Relaxed surfaces of Ag2CaGeSe4 (P-42m)

Miller indices refer to the conventional cell with roughly a = 6.2 Å, c = 5.8 Å. A slab's termination, or an adsorbate's site, needn't be the most stable one. Unless it was free, the lattice is the bulk crystal's, which may come from another functional.

A (001) slab (6 Ag, 3 Ca, 3 Ge and 12 Se atoms), relaxed in r2SCAN:
24
Lattice="6.2021 0 0 0 6.2021 0 0 0 32.3719" pbc="T T F"
Ag 0 3.101 8.792
Se 1.473 1.126 8.947
Se 4.729 5.076 8.947
Ca 3.101 3.101 10.305
Ge 0 0 10.437
Se 4.867 1.442 11.799
Se 1.335 4.76 11.799
Ag 3.101 0 13.156
Ag 0 3.101 13.442
Se 1.409 1.319 14.791
Se 4.793 4.883 14.791
Ge 0 0 16.186
Ca 3.101 3.101 16.186
Se 4.883 1.409 17.581
Se 1.319 4.793 17.581
Ag 3.101 0 18.929
Ag 0 3.101 19.216
Se 1.442 1.335 20.573
Se 4.76 4.867 20.573
Ge 0 0 21.934
Ca 3.101 3.101 22.066
Se 5.076 1.473 23.425
Se 1.126 4.729 23.425
Ag 3.101 0 23.58

A (001) slab (6 Ag, 3 Ca, 3 Ge and 12 Se atoms), relaxed in r2SCAN with the first 12 atoms held:
24
Lattice="6.2021 0 0 0 6.2021 0 0 0 30.8738" pbc="T T F"
Ag 3.101 0 11.796
Ag 0 3.101 11.796
Se 1.366 1.366 13.294
Se 4.836 4.836 13.294
Ge 0 0 14.688
Ca 3.101 3.101 14.688
Se 4.836 1.366 16.082
Se 1.366 4.836 16.082
Ag 3.101 0 17.58
Ag 0 3.101 17.58
Se 1.366 1.366 19.078
Se 4.836 4.836 19.078
Se 1.291 1.291 7.529
Se 4.911 4.911 7.529
Ca 3.101 3.101 8.755
Ge 0 0 8.935
Se 4.803 1.399 10.366
Se 1.399 4.803 10.366
Ge 0 0 20.494
Ca 3.101 3.101 20.463
Se 4.779 1.423 22.086
Se 1.423 4.779 22.086
Ag 3.101 0 23.08
Ag 0 3.101 23.08
